Relaxed surfaces of Bi2Ru2O7 (Fd-3m)

Miller indices refer to the conventional cell with roughly a = 10.3 Å. A slab's termination, or an adsorbate's site, needn't be the most stable one. Unless it was free, the lattice is the bulk crystal's, which may come from another functional.

A (111) slab (8 Bi, 28 O and 8 Ru atoms), relaxed in RPBE with the first 18 atoms held:
44
Lattice="7.395 0 0 -3.6975 6.4042 0 0 0 25.0264" pbc="T T F"
O 0.354 2.339 10.828
O 3.343 2.339 10.828
O 1.849 4.928 10.828
Ru 1.849 1.067 11.293
Bi 5.546 1.067 11.293
Ru 0 4.269 11.293
Ru 3.697 4.269 11.293
O -1.849 3.611 11.758
O -3.343 6.2 11.758
O -0.354 6.2 11.758
O 1.849 1.477 13.268
O 0.354 4.065 13.268
O 3.343 4.065 13.268
O 5.546 1.067 13.557
Bi 0 0 14.312
Bi 3.697 0 14.312
Bi -1.849 3.202 14.312
Ru 1.849 3.202 14.312
O -1.849 3.649 7.307
O -3.311 6.181 7.307
O -0.387 6.181 7.307
O 1.849 3.202 7.431
Ru -1.849 5.337 8.162
Bi 0.062 2.171 8.324
Bi 3.635 2.171 8.324
Bi 1.849 5.265 8.324
O 5.546 1.067 9.057
O 1.849 0.684 9.336
O -0.332 4.461 9.336
O 4.03 4.461 9.336
O 0.319 2.319 15.308
O 3.378 2.319 15.308
O 1.849 4.968 15.308
O -1.849 5.337 15.368
O 4.037 0.196 16.937
O 7.056 0.196 16.937
O 5.546 2.811 16.937
Ru 0.067 2.174 17.213
Ru 3.63 2.174 17.213
Ru 1.849 5.259 17.213
Bi -1.849 5.337 17.495
O 1.849 1.537 17.69
O 0.407 4.034 17.69
O 3.29 4.034 17.69

A (111) slab with H added as an adsorbate (8 Bi, 1 H, 28 O and 8 Ru atoms), relaxed in RPBE with the first 32 atoms held:
45
Lattice="7.395 0 0 -3.6975 6.4042 0 0 0 25.0264" pbc="T T F"
O 1.849 1.537 6.086
O 0.407 4.034 6.086
O 3.29 4.034 6.086
Bi -1.849 5.337 6.282
Ru 0.067 2.174 6.563
Ru 3.63 2.174 6.563
Ru 1.849 5.259 6.563
O 4.037 0.196 6.839
O 7.056 0.196 6.839
O 5.546 2.811 6.839
O -1.849 5.337 8.408
O 0.319 2.319 8.469
O 3.378 2.319 8.469
O 1.849 4.968 8.469
Bi 0 0 9.464
Bi 3.697 0 9.464
Bi -1.849 3.202 9.464
Ru 1.849 3.202 9.464
O 5.546 1.067 10.219
O 1.849 1.477 10.508
O 0.354 4.065 10.508
O 3.343 4.065 10.508
O -1.849 3.611 12.018
O -3.343 6.2 12.018
O -0.354 6.2 12.018
Ru 1.849 1.067 12.483
Bi 5.546 1.067 12.483
Ru 0 4.269 12.483
Ru 3.697 4.269 12.483
O 0.354 2.339 12.949
O 3.343 2.339 12.949
O 1.849 4.928 12.949
O -0.408 4.573 14.381
O 4.106 4.573 14.381
O 1.849 0.74 14.475
O 5.546 0.965 14.724
Bi 1.849 5.201 15.429
Ru -1.849 5.401 15.477
Bi 0.112 1.954 15.555
Bi 3.585 1.954 15.555
O 1.849 3.064 16.427
O -3.375 6.262 16.445
O -0.322 6.262 16.445
O -1.849 3.651 16.608
H -1.849 3.888 17.552

A (111) slab (8 Bi, 28 O and 8 Ru atoms), relaxed in RPBE with the first 32 atoms held:
44
Lattice="7.395 0 0 -3.6975 6.4042 0 0 0 25.0264" pbc="T T F"
O 1.849 1.537 6.086
O 0.407 4.034 6.086
O 3.29 4.034 6.086
Bi -1.849 5.337 6.282
Ru 0.067 2.174 6.563
Ru 3.63 2.174 6.563
Ru 1.849 5.259 6.563
O 4.037 0.196 6.839
O 7.056 0.196 6.839
O 5.546 2.811 6.839
O -1.849 5.337 8.408
O 0.319 2.319 8.469
O 3.378 2.319 8.469
O 1.849 4.968 8.469
Bi 0 0 9.464
Bi 3.697 0 9.464
Bi -1.849 3.202 9.464
Ru 1.849 3.202 9.464
O 5.546 1.067 10.219
O 1.849 1.477 10.508
O 0.354 4.065 10.508
O 3.343 4.065 10.508
O -1.849 3.611 12.018
O -3.343 6.2 12.018
O -0.354 6.2 12.018
Ru 1.849 1.067 12.483
Bi 5.546 1.067 12.483
Ru 0 4.269 12.483
Ru 3.697 4.269 12.483
O 0.354 2.339 12.949
O 3.343 2.339 12.949
O 1.849 4.928 12.949
O -0.428 4.563 14.367
O 4.126 4.563 14.367
O 1.849 0.761 14.496
O 5.546 0.912 14.698
Ru -1.849 5.217 15.533
Bi 1.849 5.205 15.473
Bi 0.125 1.896 15.591
Bi 3.573 1.896 15.591
O 1.849 3.01 16.428
O -3.411 6.23 16.412
O -0.287 6.23 16.412
O -1.849 3.817 16.629

A (111) slab with OH added as an adsorbate (8 Bi, 1 H, 29 O and 8 Ru atoms), relaxed in RPBE with the first 30 atoms held:
46
Lattice="7.395 0 0 -3.6975 6.4042 0 0 0 25.0264" pbc="T T F"
O -1.849 3.649 6.057
O -3.311 6.181 6.057
O -0.387 6.181 6.057
O 1.849 3.202 6.181
Ru -1.849 5.337 6.912
Bi 0.062 2.171 7.074
Bi 3.635 2.171 7.074
Bi 1.849 5.265 7.074
O 5.546 1.067 7.807
O 1.849 0.684 8.086
O -0.332 4.461 8.086
O 4.03 4.461 8.086
O 0.354 2.339 9.578
O 3.343 2.339 9.578
O 1.849 4.928 9.578
Ru 1.849 1.067 10.043
Bi 5.546 1.067 10.043
Ru 0 4.269 10.043
Ru 3.697 4.269 10.043
O -1.849 3.611 10.508
O -3.343 6.2 10.508
O -0.354 6.2 10.508
O 1.849 1.477 12.018
O 0.354 4.065 12.018
O 3.343 4.065 12.018
O 5.546 1.067 12.307
Bi 0 0 13.062
Bi 3.697 0 13.062
Bi -1.849 3.202 13.062
Ru 1.849 3.202 13.062
O 0.314 2.317 14.018
O 1.851 4.961 14.035
O 3.36 2.337 14.097
O -1.826 5.326 14.148
O 6.936 0.252 15.518
O 5.59 2.846 15.621
O 4.041 0.123 15.684
Ru 0.077 2.093 15.917
Ru 1.942 5.258 15.932
Ru 3.649 2.139 16.104
O 1.861 1.572 16.326
Bi -1.509 5.141 16.282
O 0.423 4.009 16.449
O 3.262 4.03 16.488
O 4.235 1.882 17.968
H 3.876 2.603 18.517

A (111) slab (8 Bi, 28 O and 8 Ru atoms), relaxed in RPBE with the first 30 atoms held:
44
Lattice="7.395 0 0 -3.6975 6.4042 0 0 0 25.0264" pbc="T T F"
O -1.849 3.649 6.057
O -3.311 6.181 6.057
O -0.387 6.181 6.057
O 1.849 3.202 6.181
Ru -1.849 5.337 6.912
Bi 0.062 2.171 7.074
Bi 3.635 2.171 7.074
Bi 1.849 5.265 7.074
O 5.546 1.067 7.807
O 1.849 0.684 8.086
O -0.332 4.461 8.086
O 4.03 4.461 8.086
O 0.354 2.339 9.578
O 3.343 2.339 9.578
O 1.849 4.928 9.578
Ru 1.849 1.067 10.043
Bi 5.546 1.067 10.043
Ru 0 4.269 10.043
Ru 3.697 4.269 10.043
O -1.849 3.611 10.508
O -3.343 6.2 10.508
O -0.354 6.2 10.508
O 1.849 1.477 12.018
O 0.354 4.065 12.018
O 3.343 4.065 12.018
O 5.546 1.067 12.307
Bi 0 0 13.062
Bi 3.697 0 13.062
Bi -1.849 3.202 13.062
Ru 1.849 3.202 13.062
O 0.32 2.315 14.043
O 1.852 4.97 14.043
O 3.368 2.324 14.076
O -1.833 5.328 14.145
O 6.932 0.267 15.549
O 4.003 0.166 15.69
O 5.555 2.854 15.688
Ru 0.07 2.11 15.95
Ru 3.586 2.199 15.998
Ru 1.904 5.288 15.95
Bi -1.549 5.163 16.272
O 1.832 1.595 16.466
O 0.385 4.047 16.476
O 3.233 4.021 16.465

A (111) slab with C added as an adsorbate (8 Bi, 1 C, 28 O and 8 Ru atoms), relaxed in RPBE with the first 30 atoms held:
45
Lattice="7.395 0 0 -3.6975 6.4042 0 0 0 25.0264" pbc="T T F"
O -1.849 3.649 6.057
O -3.311 6.181 6.057
O -0.387 6.181 6.057
O 1.849 3.202 6.181
Ru -1.849 5.337 6.912
Bi 0.062 2.171 7.074
Bi 3.635 2.171 7.074
Bi 1.849 5.265 7.074
O 5.546 1.067 7.807
O 1.849 0.684 8.086
O -0.332 4.461 8.086
O 4.03 4.461 8.086
O 0.354 2.339 9.578
O 3.343 2.339 9.578
O 1.849 4.928 9.578
Ru 1.849 1.067 10.043
Bi 5.546 1.067 10.043
Ru 0 4.269 10.043
Ru 3.697 4.269 10.043
O -1.849 3.611 10.508
O -3.343 6.2 10.508
O -0.354 6.2 10.508
O 1.849 1.477 12.018
O 0.354 4.065 12.018
O 3.343 4.065 12.018
O 5.546 1.067 12.307
Bi 0 0 13.062
Bi 3.697 0 13.062
Bi -1.849 3.202 13.062
Ru 1.849 3.202 13.062
O 0.293 2.292 14.031
O 3.363 2.365 14.047
O 1.86 4.926 14.086
O -1.809 5.379 14.162
O 5.528 2.677 15.482
O 7.123 0.114 15.7
O 4.021 0.207 15.84
Ru -0.071 2.191 15.952
Ru 3.601 2.251 15.965
Ru 1.926 5.089 16.025
Bi -1.766 5.741 16.302
O 1.79 1.496 16.475
O 0.504 3.871 16.505
C 3.192 3.852 17.06
O 3.393 4.053 18.239

A (111) slab with C added as an adsorbate (8 Bi, 1 C, 28 O and 8 Ru atoms), relaxed in RPBE with the first 30 atoms held:
45
Lattice="7.395 0 0 -3.6975 6.4042 0 0 0 25.0264" pbc="T T F"
O -1.849 3.649 6.057
O -3.311 6.181 6.057
O -0.387 6.181 6.057
O 1.849 3.202 6.181
Ru -1.849 5.337 6.912
Bi 0.062 2.171 7.074
Bi 3.635 2.171 7.074
Bi 1.849 5.265 7.074
O 5.546 1.067 7.807
O 1.849 0.684 8.086
O -0.332 4.461 8.086
O 4.03 4.461 8.086
O 0.354 2.339 9.578
O 3.343 2.339 9.578
O 1.849 4.928 9.578
Ru 1.849 1.067 10.043
Bi 5.546 1.067 10.043
Ru 0 4.269 10.043
Ru 3.697 4.269 10.043
O -1.849 3.611 10.508
O -3.343 6.2 10.508
O -0.354 6.2 10.508
O 1.849 1.477 12.018
O 0.354 4.065 12.018
O 3.343 4.065 12.018
O 5.546 1.067 12.307
Bi 0 0 13.062
Bi 3.697 0 13.062
Bi -1.849 3.202 13.062
Ru 1.849 3.202 13.062
O 0.339 2.31 14.097
O 3.358 2.31 14.097
O 1.849 4.948 14.059
O -1.849 5.328 14.129
O 3.968 0.127 15.615
O 7.124 0.127 15.615
O 5.546 3.005 15.705
Ru 1.849 5.174 15.968
Ru 0.073 2.154 16.073
Ru 3.624 2.154 16.073
Bi -1.849 5.622 16.282
O 0.462 4.02 16.519
O 3.236 4.02 16.519
O 1.849 1.464 16.578
C 5.546 2.265 16.807

A (111) slab (8 Bi, 28 O and 8 Ru atoms, net moment 0.6 μB), relaxed in r2SCAN with the first 22 atoms held:
44
Lattice="7.3063 0 0 -3.6533 6.3274 0 0 0 24.9114" pbc="T T F"
O 0.369 2.334 6.119
O 3.269 2.331 6.12
O 1.816 4.841 6.119
Bi 5.646 0.958 6.289
Ru 1.838 1.156 6.591
Ru 0.018 4.208 6.605
Ru 3.571 4.157 6.591
O -3.385 6.172 6.937
O -1.835 3.571 6.992
O -0.357 6.131 6.992
O 5.491 1.048 8.368
O 1.83 1.414 8.492
O 0.305 4.042 8.488
O 3.344 4.036 8.492
Bi 0 0 9.435
Bi 3.653 0 9.435
Bi -1.827 3.164 9.435
Ru 1.827 3.164 9.435
O -1.827 5.273 10.181
O 0.349 2.311 10.466
O 3.318 2.302 10.454
O 1.826 4.87 10.466
O 6.956 0.202 11.949
O 4 0.213 11.973
O 5.469 2.757 11.973
Ru -0.011 2.102 12.421
Ru 3.633 2.121 12.39
Ru 1.827 5.286 12.421
Bi -1.874 5.3 12.502
O 1.82 1.433 12.864
O 0.374 4.002 12.909
O 3.322 4.035 12.864
O -0.385 1.93 14.314
O 1.789 5.696 14.314
O 3.896 1.969 14.387
O -1.667 5.181 14.64
Bi 0.181 4.113 15.316
Bi 2.068 1.041 15.499
Ru 5.511 1.036 15.48
Bi 3.786 4.015 15.499
O 3.969 0.212 16.32
O 5.454 2.784 16.32
O 1.996 3.066 16.293
O 6.823 0.279 16.446

A (111) slab (8 Bi, 28 O and 8 Ru atoms, net moment 0.9 μB), relaxed in r2SCAN with the first 22 atoms held:
44
Lattice="7.3063 0 0 -3.6533 6.3274 0 0 0 24.9114" pbc="T T F"
O 6.828 0.276 5.982
O 3.959 0.213 6.114
O 5.449 2.792 6.114
O 1.973 3.079 6.174
Ru 5.505 1.04 6.936
Bi 2.032 1.047 6.964
Bi 3.763 4.044 6.964
Bi 0.146 4.134 7.082
O -1.688 5.193 7.814
O 3.909 1.961 8.026
O -0.383 1.934 8.106
O 1.787 5.692 8.106
O 1.826 1.458 9.533
O 0.335 4.025 9.521
O 3.304 4.017 9.533
Ru 0 2.109 9.994
Ru 3.653 2.109 9.994
Bi -1.827 5.273 9.994
Ru 1.826 5.273 9.994
O 4.002 0.202 10.454
O 6.971 0.193 10.466
O 5.48 2.761 10.454
O 0.375 2.274 11.919
O 1.871 4.866 11.919
O 3.318 2.303 11.958
O -1.902 5.317 12.427
Bi 7.188 0.068 12.818
Ru 1.805 3.176 12.971
Bi 3.581 0.074 13.133
Bi 5.38 3.189 13.133
O 0.289 4.051 13.937
O 1.823 1.45 13.954
O 3.308 4.024 13.954
O 5.454 1.07 14.188
O -1.882 3.639 15.404
O -0.44 6.137 15.404
O -3.409 6.187 15.688
Ru -0.026 4.233 15.824
Ru 1.788 1.189 15.872
Ru 3.518 4.184 15.872
Bi 5.687 0.935 16.246
O 0.308 2.374 16.349
O 3.209 2.365 16.307
O 1.751 4.874 16.349

A (111) slab with H added as an adsorbate (8 Bi, 1 H, 28 O and 8 Ru atoms, net moment 0.2 μB), relaxed in r2SCAN with the first 22 atoms held:
45
Lattice="3.653 6.3274 0 -7.3063 0 0 0 0 24.9114" pbc="T T F"
O -4.037 2.331 6.12
O 0.369 2.334 6.119
O 1.816 4.841 6.119
Bi -1.66 0.958 6.289
Ru -5.468 1.156 6.591
Ru -3.735 4.157 6.591
Ru 0.018 4.208 6.605
O -3.385 6.172 6.937
O -1.835 3.571 6.992
O -0.357 6.131 6.992
O -1.815 1.048 8.368
O -5.476 1.414 8.492
O -3.962 4.036 8.492
O 0.305 4.042 8.488
Bi -3.653 0 9.435
Bi 0 0 9.435
Bi -1.827 3.164 9.435
Ru 1.827 3.164 9.435
O -1.827 5.273 10.181
O -3.988 2.302 10.454
O 0.349 2.311 10.466
O 1.826 4.87 10.466
O -3.298 0.212 11.968
O -0.337 0.194 11.952
O -1.833 2.75 11.968
Ru -3.665 2.116 12.378
Ru -0.008 2.1 12.425
Ru 1.83 5.285 12.425
Bi -1.88 5.304 12.492
O -5.484 1.436 12.892
O -3.986 4.031 12.892
O 0.371 4.004 12.937
O -0.393 1.924 14.342
O 1.791 5.706 14.342
O -3.399 1.962 14.379
O -1.707 5.203 14.648
Bi 0.158 4.127 15.303
Ru -1.902 1.098 15.413
Bi -5.283 1.064 15.454
Bi -3.563 4.043 15.454
O -3.374 0.243 16.319
O -1.898 2.801 16.319
O -5.34 3.083 16.292
O -0.445 0.257 16.533
H -0.655 0.378 17.466

A (111) slab with O2H added as an adsorbate (8 Bi, 1 H, 30 O and 8 Ru atoms, net moment 1.6 μB), relaxed in r2SCAN with the first 22 atoms held:
47
Lattice="3.653 6.3274 0 -7.3063 0 0 0 0 24.9114" pbc="T T F"
O -0.479 0.276 5.982
O -3.347 0.213 6.114
O -1.858 2.792 6.114
O -5.333 3.079 6.174
Ru -1.802 1.04 6.936
Bi -5.274 1.047 6.964
Bi -3.544 4.044 6.964
Bi 0.146 4.134 7.082
O -1.688 5.193 7.814
O -3.397 1.961 8.026
O -0.383 1.934 8.106
O 1.787 5.692 8.106
O -5.48 1.458 9.533
O -4.003 4.017 9.533
O 0.335 4.025 9.521
Ru -3.653 2.109 9.994
Ru 0 2.109 9.994
Bi -1.827 5.273 9.994
Ru 1.826 5.273 9.994
O -3.304 0.202 10.454
O -0.335 0.193 10.466
O -1.827 2.761 10.454
O 1.844 4.753 11.839
O -4.016 2.258 11.934
O 0.375 2.289 11.931
O -1.824 5.369 12.453
Ru 1.831 3.195 12.915
Bi -3.672 0.158 13.134
Bi 0.058 0.161 13.135
Bi -1.741 3.235 13.123
O -3.96 4.036 13.907
O 0.318 4.04 13.928
O -5.458 1.435 13.953
O -1.84 1.175 14.248
O -1.864 3.762 15.32
O -3.438 6.174 15.52
O -0.292 6.198 15.516
Ru -3.747 4.164 15.794
Ru -0.054 4.209 15.932
Ru -5.519 1.139 16.083
O 0.34 2.378 16.198
Bi -1.846 0.788 16.306
O 1.78 4.833 16.281
O -4.023 2.418 16.377
O -5.457 0.507 17.702
O -0.664 4.412 17.711
H -1.063 5.305 17.84

A (111) slab with N added as an adsorbate (8 Bi, 1 N, 28 O and 8 Ru atoms), relaxed in RPBE with the first 30 atoms held:
45
Lattice="7.395 0 0 -3.6975 6.4042 0 0 0 25.0264" pbc="T T F"
O -1.849 3.649 6.057
O -3.311 6.181 6.057
O -0.387 6.181 6.057
O 1.849 3.202 6.181
Ru -1.849 5.337 6.912
Bi 0.062 2.171 7.074
Bi 3.635 2.171 7.074
Bi 1.849 5.265 7.074
O 5.546 1.067 7.807
O 1.849 0.684 8.086
O -0.332 4.461 8.086
O 4.03 4.461 8.086
O 0.354 2.339 9.578
O 3.343 2.339 9.578
O 1.849 4.928 9.578
Ru 1.849 1.067 10.043
Bi 5.546 1.067 10.043
Ru 0 4.269 10.043
Ru 3.697 4.269 10.043
O -1.849 3.611 10.508
O -3.343 6.2 10.508
O -0.354 6.2 10.508
O 1.849 1.477 12.018
O 0.354 4.065 12.018
O 3.343 4.065 12.018
O 5.546 1.067 12.307
Bi 0 0 13.062
Bi 3.697 0 13.062
Bi -1.849 3.202 13.062
Ru 1.849 3.202 13.062
O 3.425 2.292 13.978
O 0.357 2.313 14.057
O 1.873 4.938 14.057
O -1.87 5.349 14.117
O 4.116 0.129 15.543
O 5.644 2.775 15.543
O 7.098 0.171 15.664
Ru 0.12 2.193 15.954
Ru 1.858 5.203 15.954
Ru 3.837 2.054 16.289
Bi -2.06 5.459 16.255
O 1.893 1.405 16.419
O 3.427 4.063 16.419
O 0.64 3.9 16.482
N 4.346 1.76 17.803

A (111) slab (8 Bi, 28 O and 8 Ru atoms), relaxed in RPBE with the first 30 atoms held:
44
Lattice="7.395 0 0 -3.6975 6.4042 0 0 0 25.0264" pbc="T T F"
O -1.849 3.649 6.057
O -3.311 6.181 6.057
O -0.387 6.181 6.057
O 1.849 3.202 6.181
Ru -1.849 5.337 6.912
Bi 0.062 2.171 7.074
Bi 3.635 2.171 7.074
Bi 1.849 5.265 7.074
O 5.546 1.067 7.807
O 1.849 0.684 8.086
O -0.332 4.461 8.086
O 4.03 4.461 8.086
O 0.354 2.339 9.578
O 3.343 2.339 9.578
O 1.849 4.928 9.578
Ru 1.849 1.067 10.043
Bi 5.546 1.067 10.043
Ru 0 4.269 10.043
Ru 3.697 4.269 10.043
O -1.849 3.611 10.508
O -3.343 6.2 10.508
O -0.354 6.2 10.508
O 1.849 1.477 12.018
O 0.354 4.065 12.018
O 3.343 4.065 12.018
O 5.546 1.067 12.307
Bi 0 0 13.062
Bi 3.697 0 13.062
Bi -1.849 3.202 13.062
Ru 1.849 3.202 13.062
O 3.387 2.314 14.042
O 0.319 2.326 14.056
O 1.843 4.965 14.056
O -1.864 5.346 14.145
O 4.099 0.219 15.633
O 5.557 2.745 15.633
O 7.085 0.179 15.686
Ru 3.67 2.15 15.937
Ru 0.06 2.217 15.973
Ru 1.808 5.244 15.973
Bi -2.099 5.481 16.269
O 1.853 1.481 16.44
O 3.341 4.059 16.44
O 0.522 3.968 16.482

A (111) slab with O added as an adsorbate (8 Bi, 29 O and 8 Ru atoms), relaxed in RPBE with the first 30 atoms held:
45
Lattice="7.395 0 0 -3.6975 6.4042 0 0 0 25.0264" pbc="T T F"
O -1.849 3.649 6.057
O -3.311 6.181 6.057
O -0.387 6.181 6.057
O 1.849 3.202 6.181
Ru -1.849 5.337 6.912
Bi 0.062 2.171 7.074
Bi 3.635 2.171 7.074
Bi 1.849 5.265 7.074
O 5.546 1.067 7.807
O 1.849 0.684 8.086
O -0.332 4.461 8.086
O 4.03 4.461 8.086
O 0.354 2.339 9.578
O 3.343 2.339 9.578
O 1.849 4.928 9.578
Ru 1.849 1.067 10.043
Bi 5.546 1.067 10.043
Ru 0 4.269 10.043
Ru 3.697 4.269 10.043
O -1.849 3.611 10.508
O -3.343 6.2 10.508
O -0.354 6.2 10.508
O 1.849 1.477 12.018
O 0.354 4.065 12.018
O 3.343 4.065 12.018
O 5.546 1.067 12.307
Bi 0 0 13.062
Bi 3.697 0 13.062
Bi -1.849 3.202 13.062
Ru 1.849 3.202 13.062
O 0.322 2.314 14.025
O 3.435 2.286 14.039
O 1.855 4.969 14.025
O -1.848 5.336 14.145
O 6.911 0.279 15.529
O 4.002 0.107 15.605
O 5.606 2.885 15.605
Ru 0.07 2.123 15.921
Ru 1.894 5.283 15.921
Ru 3.677 2.146 16.179
O 1.86 1.563 16.327
O 3.274 4.012 16.327
Bi -1.557 5.168 16.272
O 0.416 4.03 16.465
O 4.338 1.765 17.734

A (111) slab with Cl added as an adsorbate (8 Bi, 1 Cl, 28 O and 8 Ru atoms), relaxed in RPBE with the first 30 atoms held:
45
Lattice="7.395 0 0 -3.6975 6.4042 0 0 0 25.0264" pbc="T T F"
O -1.849 3.649 6.057
O -3.311 6.181 6.057
O -0.387 6.181 6.057
O 1.849 3.202 6.181
Ru -1.849 5.337 6.912
Bi 0.062 2.171 7.074
Bi 3.635 2.171 7.074
Bi 1.849 5.265 7.074
O 5.546 1.067 7.807
O 1.849 0.684 8.086
O -0.332 4.461 8.086
O 4.03 4.461 8.086
O 0.354 2.339 9.578
O 3.343 2.339 9.578
O 1.849 4.928 9.578
Ru 1.849 1.067 10.043
Bi 5.546 1.067 10.043
Ru 0 4.269 10.043
Ru 3.697 4.269 10.043
O -1.849 3.611 10.508
O -3.343 6.2 10.508
O -0.354 6.2 10.508
O 1.849 1.477 12.018
O 0.354 4.065 12.018
O 3.343 4.065 12.018
O 5.546 1.067 12.307
Bi 0 0 13.062
Bi 3.697 0 13.062
Bi -1.849 3.202 13.062
Ru 1.849 3.202 13.062
O 0.328 2.32 14.026
O 1.853 4.96 14.026
O 3.357 2.331 14.092
O -1.83 5.326 14.144
O 6.94 0.263 15.504
O 4.03 0.133 15.625
O 5.597 2.848 15.625
Ru 0.092 2.099 15.919
Ru 1.926 5.275 15.919
Ru 3.659 2.157 16.075
Bi -1.516 5.145 16.291
O 1.848 1.58 16.369
O 0.418 4.028 16.438
O 3.253 4.014 16.369
Cl 4.376 1.743 18.293

A (111) slab with Cl added as an adsorbate (8 Bi, 1 Cl, 28 O and 8 Ru atoms), relaxed in RPBE with the first 30 atoms held:
45
Lattice="7.395 0 0 -3.6975 6.4042 0 0 0 25.0264" pbc="T T F"
O -1.849 3.649 6.057
O -3.311 6.181 6.057
O -0.387 6.181 6.057
O 1.849 3.202 6.181
Ru -1.849 5.337 6.912
Bi 0.062 2.171 7.074
Bi 3.635 2.171 7.074
Bi 1.849 5.265 7.074
O 5.546 1.067 7.807
O 1.849 0.684 8.086
O -0.332 4.461 8.086
O 4.03 4.461 8.086
O 0.354 2.339 9.578
O 3.343 2.339 9.578
O 1.849 4.928 9.578
Ru 1.849 1.067 10.043
Bi 5.546 1.067 10.043
Ru 0 4.269 10.043
Ru 3.697 4.269 10.043
O -1.849 3.611 10.508
O -3.343 6.2 10.508
O -0.354 6.2 10.508
O 1.849 1.477 12.018
O 0.354 4.065 12.018
O 3.343 4.065 12.018
O 5.546 1.067 12.307
Bi 0 0 13.062
Bi 3.697 0 13.062
Bi -1.849 3.202 13.062
Ru 1.849 3.202 13.062
O 0.345 2.334 14.058
O 3.346 2.372 14.081
O 1.879 4.914 14.081
O -1.866 5.327 14.138
O 4.224 0.304 15.337
O 7.107 0.198 15.638
O 5.574 2.854 15.638
Ru 3.707 2.054 15.975
Ru 0.16 2.227 15.974
Ru 1.784 5.386 15.975
Bi -2.192 5.139 16.313
O 1.908 1.617 16.396
O 0.505 4.046 16.396
O 3.342 4.064 16.524
Cl 4.838 0.658 17.996

A (111) slab with Cl added as an adsorbate (8 Bi, 1 Cl, 28 O and 8 Ru atoms), relaxed in RPBE with the first 30 atoms held:
45
Lattice="7.395 0 0 -3.6975 6.4042 0 0 0 25.0264" pbc="T T F"
O -1.849 3.649 6.057
O -3.311 6.181 6.057
O -0.387 6.181 6.057
O 1.849 3.202 6.181
Ru -1.849 5.337 6.912
Bi 0.062 2.171 7.074
Bi 3.635 2.171 7.074
Bi 1.849 5.265 7.074
O 5.546 1.067 7.807
O 1.849 0.684 8.086
O -0.332 4.461 8.086
O 4.03 4.461 8.086
O 0.354 2.339 9.578
O 3.343 2.339 9.578
O 1.849 4.928 9.578
Ru 1.849 1.067 10.043
Bi 5.546 1.067 10.043
Ru 0 4.269 10.043
Ru 3.697 4.269 10.043
O -1.849 3.611 10.508
O -3.343 6.2 10.508
O -0.354 6.2 10.508
O 1.849 1.477 12.018
O 0.354 4.065 12.018
O 3.343 4.065 12.018
O 5.546 1.067 12.307
Bi 0 0 13.062
Bi 3.697 0 13.062
Bi -1.849 3.202 13.062
Ru 1.849 3.202 13.062
O 0.361 2.343 14.075
O 3.337 2.343 14.075
O 1.849 4.92 14.075
O -1.849 5.337 14.075
O 4.017 0.184 15.525
O 7.075 0.184 15.525
O 5.546 2.833 15.525
Ru 0.028 2.151 15.96
Ru 3.669 2.151 15.96
Ru 1.849 5.304 15.96
Bi -1.849 5.337 16.227
O 1.849 1.534 16.401
O 0.404 4.036 16.401
O 3.294 4.036 16.401
Cl 5.546 1.067 17.979
